Relaxed structures from a DFT study of these cases:
- Mg on Al's site in CuAl2 (I4/mcm)
- Mg on Cu's site in CuAl2 (I4/mcm)

They can include metastable forms and reference structures, such as a clean host or a free molecule. Learned potentials proposed many of the starting structures, and made any amorphous part.

A periodic cell (Al128Cu63Mg), relaxed in r2SCAN:
192
Lattice="-12.0028 0 -9.6007 0 12.0028 -9.6007 12.0028 0 -9.6007" pbc="T T T"
Al 0.951 9.947 -26.389
Al -2.056 11.052 -26.389
Al 0.954 8.051 -23.999
Al -0.959 9.96 -23.996
Al -3.952 11.049 -23.999
Al 2.043 11.043 -23.996
Cu -0.001 6.013 -22.804
Cu -3.001 9.003 -22.796
Cu 3 9.002 -22.796
Cu 5.99 12.001 -22.804
Al 2.042 6.961 -21.602
Al -0.956 8.05 -21.601
Al -5.042 9.961 -21.602
Al 0.957 9.96 -21.598
Al -2.043 11.046 -21.598
Al 3.952 11.047 -21.601
Cu 0 6.007 -20.402
Cu -3.002 9.001 -20.402
Cu 3.002 9.001 -20.402
Al -0.979 3.978 -19.199
Al -3.962 5.061 -19.199
Al 2.044 5.05 -19.196
Al -2.042 6.961 -19.201
Al 3.959 6.957 -19.203
Al -5.045 8.044 -19.203
Al 6.942 8.041 -19.199
Al 0.956 8.05 -19.202
Al -6.953 9.959 -19.196
Al -0.957 9.96 -19.205
Al 5.042 9.961 -19.201
Al -3.952 11.047 -19.202
Al 2.043 11.046 -19.205
Al 8.024 11.023 -19.199
Al 0.999 2.165 -19.11
Al -9.838 11.004 -19.11
Cu 0 0 -17.991
Cu -3.015 3.039 -17.984
Cu 3.039 3.015 -17.984
Cu -6.001 6.001 -18.001
Cu 0.001 6.013 -17.999
Cu 6.001 6.001 -18.001
Cu -8.988 8.964 -17.984
Cu -3 9.002 -18.007
Cu 3.001 9.003 -18.007
Cu 8.964 8.988 -17.984
Cu -5.99 12.001 -17.999
Al -3.963 0.965 -16.793
Al 2.056 0.951 -16.788
Al -0.951 2.056 -16.788
Al -5.051 3.962 -16.794
Al 0.965 3.963 -16.793
Al -2.044 5.06 -16.79
Al 3.962 5.051 -16.794
Al -3.961 6.959 -16.807
Al 2.049 6.96 -16.806
Al 8.041 6.951 -16.794
Al -6.951 8.041 -16.794
Al 5.043 8.042 -16.807
Al 11.037 8.04 -16.793
Al -0.954 8.051 -16.804
Al -5.043 9.954 -16.806
Al 0.959 9.96 -16.808
Al 6.943 9.959 -16.79
Al -8.04 11.037 -16.793
Al -2.043 11.043 -16.808
Al 3.952 11.049 -16.804
Cu 0 0 -15.589
Cu -3.002 3.008 -15.59
Cu 3.008 3.002 -15.59
Cu -6.001 6.001 -15.601
Cu 0.006 6.001 -15.601
Cu 6.001 6.001 -15.601
Cu -9.001 8.995 -15.59
Cu -3.002 8.995 -15.613
Cu 3.008 9.001 -15.613
Cu 8.995 9.001 -15.59
Cu -6.001 11.996 -15.601
Al -2.043 0.959 -14.395
Al 3.952 0.954 -14.399
Al -5.043 2.049 -14.397
Al 0.959 2.043 -14.395
Al 6.943 2.044 -14.412
Al -6.951 3.962 -14.408
Al -0.954 3.952 -14.399
Al 5.043 3.961 -14.396
Al -3.961 5.043 -14.396
Al 2.049 5.043 -14.397
Al -9.959 5.06 -14.412
Al 8.041 5.051 -14.408
Al -2.044 6.943 -14.412
Al -8.042 6.959 -14.396
Al 3.962 6.951 -14.408
Al 9.954 6.96 -14.397
Al -5.051 8.041 -14.408
Al 0.965 8.04 -14.409
Al 6.959 8.042 -14.396
Al -0.951 9.947 -14.414
Al -6.96 9.954 -14.397
Al 5.06 9.959 -14.412
Al -3.963 11.037 -14.409
Al 2.056 11.052 -14.414
Cu -5.99 0.001 -13.203
Cu 0 0 -13.194
Cu -8.988 3.039 -13.219
Cu -3 3.001 -13.195
Cu 3.001 3 -13.195
Cu 8.964 3.015 -13.219
Cu -6.001 6.001 -13.202
Cu 0.001 5.99 -13.203
Cu 6.001 6.001 -13.202
Cu -3.015 8.964 -13.219
Cu 3.039 8.988 -13.219
Al -9.838 0.999 -12.092
Al 11.004 2.165 -12.092
Al 0.999 9.838 -12.092
Al -2.165 11.004 -12.092
Al -3.952 0.956 -12
Al 2.043 0.957 -11.997
Al 8.024 0.979 -12.003
Al -6.953 2.044 -12.006
Al -0.957 2.043 -11.997
Al 5.042 2.042 -12.001
Al -11.023 3.978 -12.003
Al -5.045 3.959 -11.999
Al 0.956 3.952 -12
Al 6.942 3.962 -12.003
Al -2.042 5.042 -12.001
Al 3.959 5.045 -11.999
Al -8.041 5.061 -12.003
Al 9.959 5.05 -12.006
Al -3.962 6.942 -12.003
Al 2.044 6.953 -12.006
Al 8.044 6.957 -11.999
Al -6.957 8.044 -11.999
Al -0.979 8.024 -12.003
Al 5.061 8.041 -12.003
Al -5.05 9.959 -12.006
Al 3.978 11.023 -12.003
Cu -5.996 0 -10.801
Cu 0 0 -10.801
Cu 5.996 0 -10.801
Cu -8.985 3.018 -10.801
Cu -3.002 3.002 -10.801
Cu 3.002 3.002 -10.801
Cu 8.985 3.018 -10.801
Cu -6.001 6.001 -10.801
Cu 0 5.996 -10.801
Cu 6.001 6.001 -10.801
Cu -3.018 8.985 -10.801
Cu 3.018 8.985 -10.801
Al -8.024 0.979 -9.599
Al -2.043 0.957 -9.604
Al 3.952 0.956 -9.602
Al -5.042 2.042 -9.6
Al 0.957 2.043 -9.604
Al 6.953 2.044 -9.596
Al -6.942 3.962 -9.598
Al -0.956 3.952 -9.602
Al 5.045 3.959 -9.602
Al -3.959 5.045 -9.602
Al 2.042 5.042 -9.6
Al 3.962 6.942 -9.598
Al -2.044 6.953 -9.596
Al 0.979 8.024 -9.599
Al 9.838 0.999 -9.509
Al -0.999 9.838 -9.509
Cu 0 0 -8.407
Cu 5.99 0.001 -8.398
Cu -3.001 3 -8.407
Cu 3 3.001 -8.407
Cu -0.001 5.99 -8.398
Al -3.952 0.954 -7.203
Al 2.043 0.959 -7.207
Al -6.943 2.044 -7.189
Al -0.959 2.043 -7.207
Al 5.043 2.049 -7.205
Al -5.043 3.961 -7.206
Al 0.954 3.952 -7.203
Al -2.049 5.043 -7.205
Al 3.961 5.043 -7.206
Al 2.044 6.943 -7.189
Cu 0 0 -6.013
Cu 6.001 0.006 -6
Cu -3.008 3.002 -6.012
Cu 3.002 3.008 -6.012
Cu -0.006 6.001 -6
Al -2.056 0.951 -4.814
Al 3.963 0.965 -4.808
Al 0.951 2.056 -4.814
Al -0.965 3.963 -4.808
Cu 0 0 -3.611
Mg 0 0 -1.2

A periodic cell (Al127Cu64Mg), relaxed in r2SCAN:
192
Lattice="-12.0028 0 -9.6007 0 12.0028 -9.6007 12.0028 0 -9.6007" pbc="T T T"
Al 0.967 9.969 -26.39
Al -2.043 11.051 -26.401
Al 0.96 8.051 -24.003
Al -0.951 9.962 -24.003
Al -3.956 11.044 -24.002
Al 2.045 11.047 -23.996
Cu 0.001 6.01 -22.803
Cu -2.992 9.004 -22.803
Cu 3.002 9.002 -22.8
Cu -6.006 11.995 -22.802
Al 0.955 3.965 -21.602
Al -2.04 5.048 -21.602
Al -3.954 6.962 -21.602
Al 2.047 6.959 -21.602
Al -0.95 8.052 -21.602
Al -5.037 9.957 -21.602
Al 0.958 9.96 -21.602
Al 6.951 9.961 -21.602
Al -2.043 11.049 -21.602
Al 3.957 11.047 -21.602
Cu 0.001 6.01 -20.4
Cu -2.992 9.004 -20.4
Cu 3.002 9.002 -20.403
Cu -6.006 11.995 -20.402
Al 0.949 2.06 -19.192
Al -0.962 3.97 -19.199
Al -3.956 5.047 -19.201
Al 2.042 5.046 -19.201
Al -2.042 6.96 -19.198
Al 3.956 6.957 -19.203
Al -5.032 8.041 -19.199
Al 6.95 8.041 -19.196
Al 0.96 8.051 -19.2
Al -6.942 9.951 -19.192
Al -0.951 9.962 -19.2
Al 5.046 9.959 -19.204
Al -3.956 11.044 -19.201
Al 2.045 11.047 -19.207
Al 8.046 11.049 -19.203
Al -9.942 11.063 -19.176
Cu -0.001 0.007 -17.996
Cu -3.002 3.004 -18.001
Cu 2.999 3.005 -18
Cu -5.998 6 -18.001
Cu 0.001 6.01 -17.998
Cu 5.997 5.997 -18.001
Cu -8.995 9.002 -17.996
Cu -2.992 9.003 -17.998
Cu 3.006 9.003 -18.006
Cu 9.006 9.004 -18.004
Cu -5.997 12.001 -18
Al 2.045 0.958 -16.8
Al -0.958 2.05 -16.796
Al -5.046 3.956 -16.802
Al 0.956 3.961 -16.801
Al -2.045 5.046 -16.801
Al 3.957 5.046 -16.8
Al -9.954 6.96 -16.8
Al -3.957 6.957 -16.801
Al 2.048 6.96 -16.802
Al 8.046 6.957 -16.802
Al -6.952 8.044 -16.796
Al 5.051 8.044 -16.807
Al -0.947 8.055 -16.792
Al -5.041 9.958 -16.801
Al 0.967 9.969 -16.813
Al 6.962 9.958 -16.802
Al -8.044 11.047 -16.8
Al 3.959 11.047 -16.803
Al -2.043 11.051 -16.802
Cu 0.001 0.006 -15.597
Cu -3.005 2.996 -15.602
Cu 3.001 3 -15.602
Cu -6.006 5.997 -15.602
Cu 0.002 6.005 -15.599
Cu 6.005 6 -15.601
Cu -8.996 9.003 -15.597
Cu -2.997 9.004 -15.599
Cu 3.008 9.002 -15.607
Cu 9.011 9.003 -15.605
Cu 6.006 12.001 -15.603
Al -2.045 0.956 -14.4
Al 3.957 0.956 -14.401
Al -5.049 2.041 -14.401
Al 0.957 2.045 -14.399
Al 6.957 2.045 -14.402
Al -0.961 3.95 -14.406
Al -6.961 3.953 -14.401
Al 5.046 3.956 -14.402
Al -9.961 5.046 -14.402
Al -3.968 5.034 -14.405
Al 2.047 5.045 -14.4
Al 8.047 5.047 -14.402
Al -2.07 6.932 -14.432
Al 3.968 6.95 -14.407
Al -8.046 6.957 -14.4
Al 9.96 6.96 -14.405
Al -5.052 8.041 -14.406
Al 0.963 8.044 -14.408
Al 6.971 8.041 -14.404
Al -6.957 9.959 -14.399
Al -0.958 9.965 -14.408
Al 5.06 9.951 -14.41
Al -3.957 11.049 -14.4
Al 2.061 11.063 -14.427
Cu 0 0.001 -13.199
Cu 6.001 0.001 -13.202
Cu -9.01 2.996 -13.201
Cu -3.006 2.996 -13.201
Cu 3.002 3 -13.202
Cu 8.996 3.009 -13.201
Cu -6.006 5.996 -13.201
Cu 0 5.983 -13.205
Cu 6.01 5.995 -13.201
Cu -3.019 9.002 -13.205
Cu 3.044 8.98 -13.213
Al -3.963 0.953 -12.001
Al 2.045 0.956 -12.001
Al 8.044 0.96 -12.001
Al -6.968 2.034 -12.001
Al -0.958 2.043 -12.001
Al 5.046 2.046 -12.001
Al 11.037 2.066 -12.001
Al -5.054 3.948 -12.001
Al 0.959 3.951 -12.001
Al 6.957 3.956 -12.001
Al -8.05 5.039 -12.001
Al -2.052 5.034 -12.001
Al 3.961 5.043 -12.001
Al -3.968 6.95 -12.001
Al 2.053 6.959 -12.001
Al -1.113 7.889 -12.001
Al -6.959 8.044 -12.001
Al 5.067 8.036 -12.001
Mg 0.905 9.907 -12.001
Al 3.949 11.028 -12.001
Al -2.043 11.055 -12.001
Cu 0 0.001 -10.802
Cu 6.001 0.001 -10.8
Cu -9.01 2.996 -10.801
Cu -3.006 2.996 -10.801
Cu 3.002 3 -10.8
Cu 8.996 3.009 -10.8
Cu -6.006 5.996 -10.801
Cu 0 5.983 -10.797
Cu 6.01 5.995 -10.8
Cu -3.019 9.002 -10.797
Cu 3.044 8.98 -10.789
Al -8.036 0.966 -9.597
Al -2.045 0.956 -9.602
Al 3.957 0.956 -9.6
Al 9.95 0.967 -9.595
Al -5.049 2.041 -9.601
Al 0.957 2.045 -9.603
Al 6.957 2.045 -9.6
Al -0.961 3.95 -9.596
Al -6.961 3.953 -9.601
Al 5.046 3.956 -9.6
Al -3.968 5.034 -9.597
Al 2.047 5.045 -9.602
Al -2.07 6.932 -9.57
Al 3.968 6.95 -9.595
Al 0.963 8.044 -9.594
Al -0.958 9.965 -9.594
Cu 0.001 0.006 -8.405
Cu 6.001 0 -8.4
Cu -3.005 2.996 -8.4
Cu 3.001 3 -8.4
Cu 0.002 6.005 -8.403
Al -3.956 0.956 -7.199
Al 2.045 0.958 -7.202
Al 8.047 0.956 -7.202
Al -6.957 2.045 -7.202
Al -0.958 2.05 -7.206
Al 5.046 2.045 -7.199
Al -5.046 3.956 -7.2
Al 0.956 3.961 -7.201
Al -2.045 5.046 -7.201
Al 3.957 5.046 -7.202
Al -0.947 8.055 -7.21
Cu -6.002 0 -6.001
Cu -0.001 0.007 -6.006
Cu -3.002 3.004 -6.001
Cu 2.999 3.005 -6.002
Cu 0.001 6.01 -6.004
Al -2.052 0.967 -4.806
Al 3.966 0.966 -4.804
Al 0.949 2.06 -4.809
Al -0.962 3.97 -4.803
Cu -0.022 0.043 -3.612
Al 2.025 0.948 -2.4
Cu -0.022 0.043 -1.188
